Relaxed point defects in B7N7C2 (Cm)

Each is one defect in a periodic cell, named by the atoms that it adds and removes. Nearby atoms may have rearranged, and its site needn't be the most stable one. Unless it was free, the lattice is the bulk crystal's, which may come from another functional.

One interstitial N atom (B70C20N71, charge -3), loosely relaxed in r2SCAN+rVV10:
161
Lattice="5.7629 0 6.5202 2.8814 12.4766 3.2601 -11.5445 0 6.5357" pbc="T T T"
C -1.412 0.023 3.091
C 0.011 0.012 3.125
C -2.132 1.253 3.142
N -4.392 0.019 3.155
B -3.648 1.243 3.176
C 0.691 1.25 3.178
N 2.102 1.256 3.211
C -1.433 2.458 3.201
C -0.014 2.464 3.2
N 2.15 11.233 3.248
B 2.85 2.513 3.252
N -2.135 3.687 3.267
B 0.737 3.776 3.263
N 2.173 3.768 3.258
B -1.426 4.979 3.325
N 0.013 5.003 3.321
B 2.884 5.034 3.39
B 0.748 6.256 3.45
B 2.866 9.973 3.409
N 2.173 6.243 3.53
N 0.012 7.488 3.472
B 0.739 8.743 3.456
N 2.165 8.754 3.552
B 2.902 7.506 4.033
N 2.92 7.447 5.646
B 3.592 6.265 6.269
N 0.733 8.853 6.294
C 2.847 10.041 6.313
C 1.422 10.067 6.291
C 0.739 11.284 6.301
B -0.696 8.798 6.397
N -1.477 10.017 6.407
C 3.556 11.225 6.386
B -0.77 11.265 6.363
N -10.13 0.004 6.534
C -7.149 -0.001 6.487
C -5.721 0.002 6.452
N 2.862 0.007 6.471
B -9.401 1.234 6.533
C -7.877 1.234 6.512
B -0.743 1.242 6.464
C -5.046 1.25 6.469
N -3.644 1.259 6.46
N 0.698 1.253 6.475
B 3.577 1.254 6.506
N 5.022 1.254 6.492
C -7.185 2.446 6.526
C -5.764 2.461 6.509
B -2.893 2.518 6.512
N -1.458 2.503 6.531
B 1.419 2.51 6.516
N 2.862 2.51 6.515
B 5.745 2.496 6.531
N 5.034 3.745 6.526
B 3.585 3.765 6.523
N 2.877 5.012 6.476
N 5.039 6.231 6.491
B -2.862 7.522 6.534
N -1.422 7.535 6.52
B -5.065 8.743 6.547
N -3.625 8.749 6.527
B -2.912 9.996 6.459
N 4.975 11.221 6.491
B 5.699 12.464 6.506
N -7.894 3.682 6.565
B -5.016 3.775 6.552
N -3.582 3.776 6.553
B -0.725 3.767 6.564
N 0.711 3.768 6.559
B -7.192 4.966 6.597
N -5.753 5.006 6.589
B -2.854 5.032 6.575
N -1.42 5.031 6.588
B 1.431 5.047 6.561
B 5.76 4.991 6.554
B -5.037 6.263 6.593
N -3.594 6.268 6.586
B -0.666 6.298 6.586
N 0.757 6.306 6.638
N -5.784 7.493 6.599
B 5.742 7.488 6.609
B 1.634 7.61 6.628
B 3.457 8.616 6.625
B 5.689 9.939 6.603
N 5.004 8.702 6.676
N 2.578 8.014 7.75
B 2.255 8.573 9.146
N 1.442 9.955 9.361
B 0.033 9.948 9.531
B 2.139 11.187 9.538
N -0.753 11.219 9.617
N 3.586 11.222 9.645
B -0.058 0.008 9.718
B -2.114 8.709 9.723
N -0.694 8.706 9.658
C -2.872 10.024 9.707
C -2.152 11.229 9.678
B -0.027 12.472 9.651
N 1.408 12.469 9.655
B 4.298 12.466 9.705
N -2.936 0.002 9.774
B -6.545 1.246 9.826
N -5.097 1.249 9.825
B -2.211 1.249 9.79
N -0.774 1.255 9.759
N -7.249 2.501 9.827
B -4.369 2.501 9.825
N -2.926 2.499 9.808
B -0.035 2.492 9.801
N 1.407 2.489 9.774
B -2.189 3.741 9.835
N -0.748 3.736 9.846
B 2.167 3.71 9.817
N -5.073 3.758 9.837
B -4.342 5.013 9.836
N -2.9 4.99 9.842
B -2.153 6.228 9.848
N -5.037 6.276 9.834
N 1.441 7.445 9.829
B -4.298 7.524 9.828
N -2.863 7.481 9.81
B 0.043 7.458 9.794
N 3.623 8.724 9.831
N -4.997 8.807 9.823
C -4.291 10.034 9.768
B 4.313 9.953 9.768
N 5.762 9.986 9.831
B -6.517 11.24 9.828
C -4.991 11.248 9.773
B 6.47 11.226 9.79
B 8.617 12.475 9.773
B -6.52 3.762 9.861
N -7.207 5.017 9.92
B 0.005 4.974 9.874
N 1.449 4.953 9.89
N -0.72 6.217 9.885
B 2.164 6.224 9.872
N 3.611 6.207 9.908
B -6.488 6.288 9.942
B 4.332 7.491 9.906
B -6.475 8.765 9.944
N -7.217 9.999 9.91
N -7.166 7.523 10.072
B 0.674 11.23 13.026
N 2.11 11.237 12.977
N -4.348 2.488 13.064
B -3.603 3.711 13.099
N -4.323 4.967 13.124
N -2.171 6.209 13.139
B -1.466 7.477 13.145
N -2.2 8.724 13.138
N -4.39 9.972 13.14
B -1.488 9.976 13.098
N -0.044 9.983 13.053
B -3.673 11.217 13.109
N -2.221 11.225 13.091
N -4.396 12.475 13.086
B -1.497 12.473 13.074
B -3.619 6.226 13.153
N -4.346 7.469 13.155
B -3.65 8.727 13.167

One interstitial N atom (B70C20N71, charge -2, atomic moments summing to 0.6 μB), loosely relaxed in r2SCAN+rVV10:
161
Lattice="5.7629 0 6.5202 2.8814 12.4766 3.2601 -11.5445 0 6.5357" pbc="T T T"
B -0.024 0.009 0.021
N -4.395 0.04 3.109
B -3.643 1.242 3.147
C 0.718 1.268 3.147
C -1.415 2.474 3.144
C -0.002 2.479 3.136
N -2.131 3.707 3.143
C 0.048 0.031 3.188
B 2.854 0.011 3.237
C -2.109 1.258 3.201
N 2.132 1.273 3.184
B 0.743 3.781 3.177
N 2.181 3.78 3.193
B -1.425 4.977 3.199
N 0.014 5.019 3.205
C -1.366 0.054 3.29
B 0.726 6.267 3.26
N 2.173 6.268 3.257
N -0.006 7.502 3.302
B 2.895 7.517 3.291
N 2.158 8.75 3.318
B 0.713 8.751 3.335
B 2.872 10.001 3.33
N 2.141 11.239 3.306
N -3.652 1.216 6.235
B -2.911 2.462 6.325
C -5.034 1.228 6.365
C -7.179 2.438 6.43
C -5.766 2.445 6.367
N -1.465 2.485 6.386
N -3.591 3.745 6.385
B -0.741 3.733 6.436
B -5.022 3.753 6.39
N -10.135 0.009 6.533
C -7.151 -0.001 6.505
B -9.395 1.235 6.491
C -7.879 1.23 6.457
B -0.754 1.221 6.475
N 0.7 1.252 6.532
B 3.583 1.253 6.526
N 5.024 1.256 6.496
B 1.417 2.496 6.495
N 2.865 2.504 6.488
N -7.892 3.679 6.455
B 3.592 3.743 6.489
N 5.038 3.745 6.476
N 0.705 3.756 6.47
B -7.188 4.956 6.481
N -5.755 4.995 6.458
B -2.876 4.995 6.455
N -1.439 5.003 6.461
B 1.426 5.009 6.497
N 2.874 4.995 6.492
B -5.044 6.247 6.515
N -3.601 6.245 6.51
B 3.603 6.235 6.512
N 5.052 6.229 6.502
B -0.723 6.261 6.52
N 0.719 6.275 6.527
B -2.879 7.503 6.544
N 2.89 7.487 6.531
B 3.62 8.726 6.504
N 5.06 8.722 6.516
B -2.909 9.99 6.532
N -1.487 9.988 6.54
C 2.871 10.035 6.508
B 5.748 9.988 6.538
N -3.642 11.239 6.508
N 5.015 11.237 6.505
C 3.596 11.257 6.491
B 1.42 0.004 6.593
N 2.865 0.008 6.554
N -5.78 7.485 6.573
N -1.43 7.514 6.554
B 1.449 7.533 6.576
B -5.065 8.741 6.587
N -3.628 8.732 6.553
B -0.724 8.797 6.599
N 0.75 8.81 6.659
C 1.49 10.029 6.689
B -0.843 11.294 6.854
C 0.817 11.308 6.908
N -0.067 11.405 8.076
B -0.031 12.302 9.359
N 1.417 2.507 9.623
B -0.047 0.02 9.67
B -2.197 1.257 9.731
N -0.766 1.271 9.651
B -8.673 2.519 9.738
N -2.916 2.51 9.719
B -0.027 2.503 9.652
B -2.183 3.749 9.71
B 2.168 3.722 9.666
N -0.742 3.756 9.68
N -2.899 5.001 9.744
B 0.001 4.988 9.724
N 1.451 4.984 9.712
N -7.248 0.011 9.824
B -4.35 0.006 9.837
N -2.916 0.011 9.82
B -6.516 1.257 9.792
N -5.076 1.259 9.796
N -7.232 2.511 9.767
B -4.353 2.508 9.754
B -6.505 3.76 9.764
N -5.066 3.767 9.758
B -8.647 5.023 9.766
N -7.209 5.023 9.768
B -4.339 5.016 9.764
B -2.164 6.239 9.79
N -0.721 6.235 9.784
B 2.161 6.237 9.779
N 3.604 6.225 9.768
B -6.487 6.273 9.794
N -5.049 6.28 9.792
N -7.199 7.524 9.818
B -4.312 7.53 9.832
N -2.881 7.483 9.85
B 4.31 7.49 9.829
B -6.48 8.785 9.837
N -5.02 8.805 9.847
N -7.231 10.002 9.841
B -6.514 11.255 9.819
C -5.005 11.251 9.817
C -2.849 12.473 9.775
N 1.421 12.465 9.785
B 0.003 7.484 9.856
N 1.442 7.481 9.854
B -2.148 8.722 9.932
N -0.716 8.719 9.941
N 3.589 8.734 9.889
B 2.14 8.751 9.922
C -4.305 10.039 9.87
B 4.306 9.99 9.911
N 5.751 9.988 9.878
B 2.14 11.24 9.91
N 3.589 11.231 9.914
B 6.464 11.24 9.858
C -2.902 10.023 9.967
B -0.042 9.998 9.995
N 1.417 9.986 10.013
C -2.161 11.233 9.989
N -0.814 11.232 10.192
B -5.791 2.493 13.029
N -4.346 2.489 12.999
B -3.592 3.704 12.998
B -5.768 4.979 13.025
N -4.315 4.966 13.017
B -3.606 6.22 13.052
N -2.166 6.207 13.052
B -5.769 7.477 13.063
N -4.328 7.472 13.078
B -1.457 7.473 13.098
B -3.624 8.736 13.119
N -2.183 8.724 13.14
N -4.354 9.985 13.13
N -0.03 9.983 13.142
B -3.636 11.236 13.128
B 0.69 11.239 13.092
B -1.468 9.986 13.153
N -2.196 11.235 13.166

B in place of one N atom (B71C20N69, charge +2), loosely relaxed in r2SCAN+rVV10:
160
Lattice="5.7629 0 6.5202 2.8814 12.4766 3.2601 -11.5445 0 6.5357" pbc="T T T"
C 0.084 -0.001 3.219
C 0.749 1.243 3.207
N 2.128 1.257 3.185
N 2.187 3.769 3.236
B -5.8 0 3.304
C 0.013 2.46 3.255
B 0.763 3.784 3.251
B -1.408 4.97 3.329
N 0.022 5.004 3.296
B 0.735 6.261 3.304
N 2.174 6.257 3.294
N -0.009 7.492 3.316
B 2.897 7.505 3.297
B 0.714 8.735 3.308
N 2.151 8.738 3.31
B 2.86 9.986 3.293
N 2.128 11.227 3.289
N -4.352 0 3.401
C -1.331 0.001 3.436
B -3.637 1.233 3.448
C -1.38 2.473 3.383
N -2.104 3.672 3.371
C -2.081 1.227 3.544
B -3.115 0 5.992
B -0.689 1.3 6.104
N 0.708 1.249 6.308
N -3.73 1.256 6.336
B -2.937 2.492 6.428
N -1.48 2.456 6.406
N 5.009 11.22 6.45
C -7.203 -0.001 6.517
C -5.788 -0.001 6.491
N 2.854 -0.001 6.493
B 5.721 0 6.54
B -9.431 1.232 6.533
C -7.917 1.232 6.524
C -5.116 1.247 6.486
B 3.579 1.249 6.53
N 5.009 1.248 6.55
C -7.22 2.446 6.54
C -5.807 2.459 6.535
B 1.43 2.509 6.476
N 2.86 2.494 6.543
N -7.912 3.675 6.548
N -3.6 3.75 6.539
B -0.741 3.735 6.526
N 0.698 3.744 6.528
N -5.769 7.485 6.546
B -5.056 8.736 6.539
N -3.606 8.739 6.549
B 3.646 8.692 6.521
N 5.07 8.706 6.503
C 2.894 10.015 6.527
N -3.621 11.229 6.519
C 3.631 11.231 6.475
B 5.742 2.49 6.554
B 3.593 3.74 6.57
N 5.03 3.736 6.572
B -5.041 3.764 6.551
B -7.199 4.956 6.556
N -5.762 4.998 6.56
B -2.879 5.004 6.576
N -1.439 4.994 6.577
B 1.433 5 6.575
N 2.873 4.984 6.581
B 5.777 4.969 6.559
B -5.041 6.248 6.566
B 3.618 6.215 6.572
N 5.057 6.218 6.56
N -3.592 6.251 6.576
B -0.711 6.251 6.601
N 0.729 6.266 6.594
B -2.871 7.503 6.584
N -1.413 7.514 6.606
B 1.475 7.504 6.599
N 2.905 7.472 6.567
B -0.7 8.769 6.634
N 0.781 8.804 6.644
B -2.9 9.988 6.568
N -1.442 9.997 6.623
C 1.502 10.004 6.657
B -0.757 11.243 6.715
C 0.799 11.252 6.822
B 1.223 12.465 8.468
B 2.193 11.173 9.365
N -0.848 11.222 9.601
N 3.589 11.224 9.572
B 4.315 12.475 9.626
B -8.673 0 9.73
B -0.054 9.985 9.697
N 1.403 10.018 9.674
B 4.312 9.967 9.739
N -7.246 -0.001 9.779
B -4.346 0 9.782
N -2.904 0 9.751
N -5.071 1.25 9.796
B -2.186 1.248 9.771
N -0.74 1.247 9.776
B -6.508 1.25 9.788
B -8.657 2.524 9.759
N -7.229 2.501 9.795
B -4.344 2.5 9.792
N -2.901 2.498 9.77
B -0.018 2.488 9.825
B -2.175 3.74 9.797
N -0.725 3.737 9.806
B -6.495 3.755 9.804
N -5.057 3.756 9.803
B -8.635 5.02 9.805
N -7.204 5.012 9.808
B -4.332 5.008 9.81
N -2.889 4.991 9.806
B 0.009 4.972 9.841
B -2.159 6.228 9.828
N -0.711 6.225 9.839
N 3.61 6.209 9.847
B -6.482 6.263 9.815
N -5.044 6.272 9.813
N -7.202 7.513 9.821
B -4.314 7.519 9.819
N -2.876 7.479 9.825
B 0.004 7.472 9.842
N 1.444 7.482 9.843
B 4.315 7.474 9.833
B -2.156 8.713 9.818
N -0.716 8.727 9.806
B 2.143 8.741 9.795
N 3.583 8.731 9.79
B -6.49 8.77 9.812
N -5.029 8.798 9.811
N -7.246 9.989 9.815
C -4.339 10.028 9.803
C -2.926 10.017 9.801
N 5.743 9.979 9.802
B -6.549 11.242 9.794
C -5.035 11.243 9.785
C -2.234 11.228 9.75
B 6.461 11.225 9.79
N -7.277 12.475 9.806
N 1.44 2.478 9.879
B 2.18 3.707 9.885
N 1.467 4.963 9.857
B 2.17 6.225 9.857
B -5.776 9.953 13.026
N -0.02 9.979 13.033
B 0.695 11.228 13.033
N -4.364 2.486 13.075
B -3.61 3.707 13.071
N -4.323 4.963 13.081
B -3.6 6.211 13.076
N -2.162 6.205 13.072
B -5.752 7.455 13.071
N -4.32 7.463 13.071
B -1.45 7.469 13.071
B -3.614 8.721 13.069
N -2.176 8.72 13.066
N -4.349 9.975 13.06
B -1.463 9.976 13.054
B -3.626 11.225 13.051
N -2.189 11.227 13.058

B in place of one N atom (B71C20N69, charge -2), loosely relaxed in r2SCAN+rVV10:
160
Lattice="5.7629 0 6.5202 2.8814 12.4766 3.2601 -11.5445 0 6.5357" pbc="T T T"
C 0.037 0.004 3.242
C 0.716 1.25 3.245
C -1.416 2.448 3.25
C 0.005 2.456 3.242
N -2.116 3.674 3.243
B -1.419 4.957 3.25
N 0.021 5 3.249
N -4.368 0.006 3.293
C -1.389 0.008 3.254
B 2.848 0.005 3.258
B -3.639 1.245 3.294
C -2.113 1.236 3.262
N 2.119 1.259 3.252
B 2.874 2.514 3.254
B 0.752 3.769 3.251
N 2.183 3.766 3.25
B 0.733 6.25 3.258
N 2.177 6.256 3.252
N -0.002 7.486 3.262
B 0.71 8.735 3.272
N 2.154 8.736 3.259
B 2.867 9.984 3.263
N 2.134 11.223 3.263
B -5.756 4.995 5.624
B -5 3.739 6.214
B -7.23 4.95 6.204
B -5.016 6.286 6.192
B -9.408 1.225 6.534
C -7.892 1.225 6.512
C -5.07 1.24 6.536
N 5.01 1.24 6.539
C -7.199 2.445 6.479
C -5.769 2.444 6.481
N -7.928 3.662 6.487
N -3.569 3.753 6.507
B -2.874 5.018 6.502
B 5.777 4.967 6.549
B 3.61 6.224 6.549
N 5.052 6.221 6.542
N -3.569 6.28 6.472
N -5.77 7.514 6.487
N 2.9 7.48 6.534
B 5.777 7.465 6.539
B 3.626 8.715 6.522
N 5.056 8.716 6.52
N 0.763 8.809 6.538
C 1.463 10.041 6.521
C 2.882 10.03 6.508
B 5.75 9.968 6.523
N -3.635 11.235 6.546
C 3.598 11.235 6.505
N 5.001 11.227 6.512
B -0.753 11.255 6.548
C 0.769 11.254 6.524
B -2.933 0.002 6.568
N -3.656 1.248 6.564
B -0.751 1.246 6.615
N 0.694 1.244 6.602
B 3.573 1.243 6.565
B -2.9 2.513 6.589
N -1.455 2.493 6.625
B 1.415 2.499 6.593
N 2.858 2.493 6.564
B 5.742 2.481 6.556
B 3.588 3.736 6.563
N 5.03 3.732 6.554
B -0.734 3.754 6.613
N 0.711 3.755 6.589
N -1.426 5.015 6.564
B 1.433 5.007 6.587
N 2.878 4.989 6.556
B -0.71 6.265 6.582
N 0.735 6.276 6.562
B -2.865 7.511 6.557
N -1.409 7.527 6.571
B 1.463 7.522 6.551
B -5.062 8.744 6.558
N -3.61 8.753 6.562
B -0.703 8.781 6.561
B -2.905 9.995 6.569
N -1.455 10.003 6.554
B -4.306 7.513 9.741
N -2.879 7.479 9.724
B -2.148 8.708 9.737
N -0.716 8.714 9.738
C -2.897 10.019 9.749
N -7.259 0.002 9.818
B -4.358 0.003 9.81
N -2.92 0.003 9.789
B -0.045 0.008 9.803
N -0.757 1.247 9.758
B -6.52 1.251 9.805
N -5.083 1.25 9.809
B -2.194 1.253 9.777
N -7.236 2.5 9.805
B -4.349 2.501 9.779
N -2.916 2.495 9.75
B -0.038 2.508 9.803
N 1.421 2.486 9.827
B -2.161 3.737 9.785
N -0.744 3.728 9.807
B 2.165 3.721 9.804
B -6.499 3.754 9.782
N -5.066 3.755 9.791
B -8.638 5.015 9.782
N -7.207 5.011 9.784
B -4.326 5.005 9.781
N -2.896 4.988 9.809
N 1.472 4.959 9.814
B -2.144 6.225 9.774
N -0.726 6.231 9.802
B 2.16 6.192 9.799
N 3.616 6.205 9.757
B -6.479 6.26 9.763
N -5.046 6.269 9.77
B -0.007 7.445 9.786
B -8.643 7.504 9.783
N -7.197 7.514 9.771
N 1.444 7.46 9.819
B 4.314 7.464 9.79
B 2.138 8.712 9.828
N 3.587 8.717 9.815
B -6.479 8.771 9.763
N -5.02 8.794 9.752
N -7.236 9.99 9.778
C -4.314 10.028 9.752
B -0.031 9.961 9.789
N 1.412 9.973 9.831
B 4.295 9.971 9.826
N 5.74 9.976 9.801
B -6.522 11.24 9.776
C -5.007 11.24 9.762
C -2.183 11.226 9.773
N -0.777 11.22 9.793
B 2.124 11.222 9.848
N 3.571 11.222 9.848
B 6.458 11.224 9.812
N -7.264 12.467 9.798
C -4.287 12.473 9.769
C -2.862 12.466 9.781
B 4.292 12.471 9.848
N 5.734 12.47 9.813
B 8.61 12.472 9.794
N 1.395 12.471 9.859
B 0 4.972 10.284
N -2.191 6.211 13.015
B -1.45 7.46 13.01
N -4.366 2.47 13.083
B -3.606 3.69 13.068
N -4.329 4.957 13.08
B -3.607 6.215 13.075
N -4.339 7.471 13.086
B -3.624 8.724 13.074
N -2.188 8.725 13.065
N -4.359 9.982 13.078
B -1.471 9.977 13.076
N -0.031 9.992 13.088
B -3.64 11.231 13.074
N -2.202 11.23 13.083
B 0.686 11.236 13.082

B in place of one N atom (B71C20N69, charge +1, atomic moments summing to 0.7 μB), loosely relaxed in r2SCAN+rVV10:
160
Lattice="5.7629 0 6.5202 2.8814 12.4766 3.2601 -11.5445 0 6.5357" pbc="T T T"
B -0.039 -0.001 0.027
C 0.737 1.242 3.222
N 2.126 1.258 3.212
C 0.008 2.453 3.237
B 0.756 3.773 3.246
N 2.183 3.767 3.246
N -4.361 0.001 3.327
C 0.064 0.002 3.257
B -3.636 1.232 3.346
C -1.4 2.463 3.299
N -2.116 3.675 3.295
B -1.41 4.961 3.293
N 0.023 5 3.277
B 0.736 6.255 3.295
N 2.177 6.255 3.287
N -0.004 7.486 3.313
B 2.899 7.505 3.294
B 0.717 8.732 3.316
N 2.155 8.737 3.306
B 2.865 9.986 3.298
N 2.132 11.226 3.295
C -1.364 0.003 3.429
C -2.101 1.241 3.397
B -0.685 1.317 6.121
N -3.715 1.254 6.354
N 0.714 1.261 6.375
B -2.921 2.494 6.425
N -1.465 2.489 6.413
N -10.154 0 6.549
C -7.2 -0.001 6.513
C -5.783 0.001 6.488
N 2.853 -0.001 6.533
B -9.42 1.231 6.538
C -7.908 1.237 6.524
C -5.104 1.247 6.481
C -7.212 2.449 6.536
C -5.8 2.457 6.527
B 1.435 2.512 6.515
B -5.035 3.762 6.548
N -3.596 3.751 6.536
B -0.736 3.752 6.536
N 0.707 3.755 6.545
N 2.904 7.475 6.549
B -5.06 8.738 6.546
N -3.613 8.741 6.547
B 3.638 8.701 6.519
N 5.064 8.709 6.514
B -2.905 9.99 6.547
C 2.89 10.023 6.515
N -3.631 11.229 6.507
C 3.617 11.236 6.493
N 5.005 11.219 6.48
B 3.581 1.248 6.554
N 5.013 1.249 6.552
N 2.869 2.499 6.562
B 5.747 2.49 6.555
N -7.912 3.68 6.55
B 3.597 3.743 6.57
N 5.035 3.738 6.563
B -7.193 4.955 6.563
N -5.757 4.999 6.567
B -2.877 5.005 6.575
N -1.438 5.01 6.58
B 1.435 5.008 6.572
N 2.876 4.989 6.57
B 5.78 4.97 6.553
B 3.618 6.22 6.559
N 5.059 6.221 6.551
B -5.04 6.25 6.574
N -3.593 6.253 6.58
B -0.71 6.261 6.589
N 0.731 6.275 6.577
N -5.773 7.486 6.56
B -2.875 7.507 6.576
N -1.419 7.517 6.583
B 1.471 7.516 6.568
B -0.707 8.775 6.583
N 0.767 8.805 6.579
N -1.452 9.999 6.57
C 1.484 10.016 6.586
B -0.757 11.246 6.623
C 0.78 11.24 6.689
B 1.315 12.461 8.658
B -0.195 12.475 9.305
B 2.198 11.153 9.392
N -0.835 11.221 9.626
N 3.597 11.21 9.649
B -0.039 9.982 9.703
N 1.417 9.983 9.697
C -2.224 11.229 9.749
B 4.306 12.474 9.682
B -8.687 -0.001 9.762
N -7.255 -0.001 9.806
B -4.356 -0.001 9.793
N -2.915 0 9.756
B -0.044 0 9.792
B -6.515 1.247 9.807
B -2.193 1.246 9.77
N -0.749 1.248 9.76
N -5.077 1.25 9.809
B -8.663 2.518 9.776
N -7.232 2.499 9.812
B -4.349 2.499 9.802
N -2.907 2.497 9.776
B -0.023 2.487 9.798
N 1.429 2.478 9.814
B -2.179 3.739 9.801
N -0.732 3.735 9.8
B 2.174 3.702 9.824
B -6.499 3.752 9.816
N -5.061 3.756 9.817
B -8.637 5.016 9.809
N -7.204 5.011 9.814
B -4.335 5.007 9.823
N -2.893 4.99 9.818
B 0.007 4.969 9.83
N 1.462 4.959 9.831
B -2.159 6.225 9.836
N -0.712 6.222 9.842
B 2.17 6.214 9.846
N 3.612 6.201 9.833
B -6.48 6.261 9.821
N -5.042 6.273 9.824
N -7.199 7.509 9.821
B -4.311 7.521 9.827
N -2.875 7.476 9.833
B 0.005 7.47 9.845
B 4.318 7.465 9.837
B -2.153 8.713 9.819
N -0.714 8.725 9.811
B 2.147 8.722 9.815
N 3.59 8.718 9.82
B -6.489 8.77 9.816
N -5.029 8.797 9.815
N -7.24 9.991 9.816
C -4.33 10.027 9.801
C -2.917 10.018 9.795
B 4.318 9.961 9.79
N 5.751 9.974 9.834
B -6.54 11.245 9.8
C -5.028 11.239 9.785
B 6.462 11.226 9.819
N 1.444 7.465 9.851
B -5.783 9.958 13.044
N -0.026 9.979 13.042
B 0.688 11.23 13.035
N -4.359 2.485 13.073
B -3.609 3.706 13.073
N -4.319 4.966 13.08
B -3.599 6.214 13.082
N -2.161 6.204 13.083
B -5.756 7.46 13.074
N -4.323 7.464 13.079
B -1.453 7.469 13.085
B -3.619 8.723 13.082
N -2.18 8.719 13.081
N -4.352 9.976 13.078
B -1.468 9.976 13.067
B -3.634 11.228 13.07
N -2.196 11.226 13.072

B in place of one N atom (B71C20N69, charge -1, atomic moments summing to 0.5 μB), loosely relaxed in r2SCAN+rVV10:
160
Lattice="5.7629 0 6.5202 2.8814 12.4766 3.2601 -11.5445 0 6.5357" pbc="T T T"
N -2.122 3.676 3.24
B -5.804 0.01 3.32
N -4.367 0.008 3.313
C -1.387 0.006 3.271
C 0.038 0.006 3.265
B 2.849 0.005 3.289
B -3.632 1.238 3.287
C -2.111 1.236 3.27
C 0.717 1.251 3.267
N 2.119 1.258 3.277
C -1.417 2.447 3.259
C 0.002 2.456 3.26
B 2.871 2.514 3.272
B 0.75 3.768 3.263
N 2.181 3.767 3.261
B -1.418 4.955 3.25
N 0.018 5 3.259
B 0.732 6.25 3.266
N 2.175 6.256 3.257
N -0.005 7.484 3.275
B 0.709 8.734 3.29
N 2.152 8.737 3.279
B 2.868 9.983 3.291
N 2.134 11.22 3.295
B 2.844 12.47 3.306
B -5.761 4.993 5.728
B -4.98 3.7 6.205
B -7.28 4.947 6.195
B -4.999 6.326 6.16
N -3.559 6.293 6.41
N -5.767 7.532 6.442
C -7.89 1.222 6.534
C -5.064 1.224 6.547
C -7.197 2.437 6.476
C -5.764 2.427 6.467
N -7.939 3.654 6.47
N -3.556 3.742 6.463
B -2.874 5.019 6.452
N -1.429 5.015 6.527
B 1.434 5.007 6.548
N 2.875 4.989 6.534
B 5.77 4.967 6.549
B 3.608 6.226 6.535
N 5.049 6.222 6.542
B -0.708 6.267 6.539
N 0.734 6.276 6.532
B -2.854 7.526 6.526
N -1.403 7.531 6.547
B 1.465 7.524 6.533
N 2.899 7.482 6.527
B 3.627 8.716 6.531
N 5.057 8.719 6.541
N 0.767 8.811 6.535
C 1.467 10.044 6.53
C 2.883 10.031 6.523
C 3.598 11.236 6.528
N 4.999 11.228 6.542
C 0.771 11.255 6.537
B -9.411 1.222 6.562
N -3.653 1.241 6.574
B -0.747 1.239 6.617
N 0.695 1.243 6.606
B 3.572 1.24 6.578
N 5.009 1.239 6.561
B -2.889 2.5 6.575
N -1.448 2.489 6.616
B 1.418 2.497 6.581
N 2.859 2.492 6.561
B 5.738 2.479 6.571
B 3.587 3.736 6.552
N 5.027 3.731 6.555
B -0.733 3.752 6.576
N 0.71 3.754 6.564
B 5.773 7.467 6.552
B -5.058 8.762 6.554
N -3.607 8.76 6.557
B -0.697 8.788 6.554
B -2.901 10.003 6.587
N -1.453 10.006 6.568
B 5.75 9.971 6.552
N -3.634 11.242 6.587
B -0.749 11.256 6.564
B -2.179 3.74 9.737
N -0.741 3.73 9.699
N -2.895 4.99 9.732
N 1.466 4.961 9.696
B -2.158 6.224 9.71
N -0.72 6.224 9.675
B 2.168 6.208 9.744
B -4.312 7.515 9.745
N -2.879 7.474 9.723
B 0.003 7.457 9.731
N -0.714 8.709 9.748
N -2.919 0.011 9.842
B -6.52 1.253 9.835
N -5.081 1.255 9.842
B -2.194 1.255 9.819
N -0.755 1.254 9.798
N -7.238 2.501 9.822
B -4.352 2.504 9.799
N -2.913 2.5 9.774
B -0.025 2.494 9.771
N 1.423 2.485 9.779
B 2.172 3.706 9.75
B -6.505 3.753 9.787
N -5.067 3.757 9.786
B -8.641 5.014 9.787
N -7.207 5.012 9.781
B -4.336 5.005 9.75
B 0.005 4.969 9.801
N 3.612 6.202 9.759
B -6.483 6.261 9.763
N -5.046 6.269 9.755
B -8.647 7.505 9.795
N -7.199 7.512 9.78
N 1.444 7.46 9.757
B 4.314 7.466 9.796
B -2.147 8.703 9.752
B 2.143 8.717 9.811
N 3.586 8.716 9.82
B -6.481 8.769 9.785
N -5.019 8.795 9.771
N -7.234 9.988 9.809
C -4.312 10.027 9.782
C -2.895 10.012 9.779
B -0.026 9.96 9.807
N 1.414 9.97 9.839
B 4.299 9.971 9.841
N 5.742 9.975 9.824
B -6.527 11.24 9.813
C -5.01 11.236 9.797
C -2.182 11.218 9.805
N -0.777 11.212 9.823
B 6.458 11.225 9.837
N -7.266 12.467 9.834
C -4.287 12.466 9.8
C -2.862 12.457 9.811
B -0.049 12.469 9.848
N 5.732 12.469 9.833
N -7.258 0.005 9.852
B -4.359 0.006 9.854
B 2.128 11.222 9.863
N 3.572 11.219 9.865
N 1.395 12.467 9.877
B 4.292 12.47 9.861
N -2.205 6.216 12.983
B -1.452 7.465 12.99
N -4.37 2.466 13.1
B -3.618 3.686 13.073
N -4.334 4.956 13.079
B -3.624 6.219 13.073
N -4.343 7.475 13.098
B -3.625 8.728 13.095
N -2.186 8.726 13.075
N -4.358 9.983 13.11
B -1.472 9.982 13.104
N -0.031 10.002 13.114
B -3.641 11.233 13.111
N -2.201 11.233 13.122
B 0.688 11.244 13.125
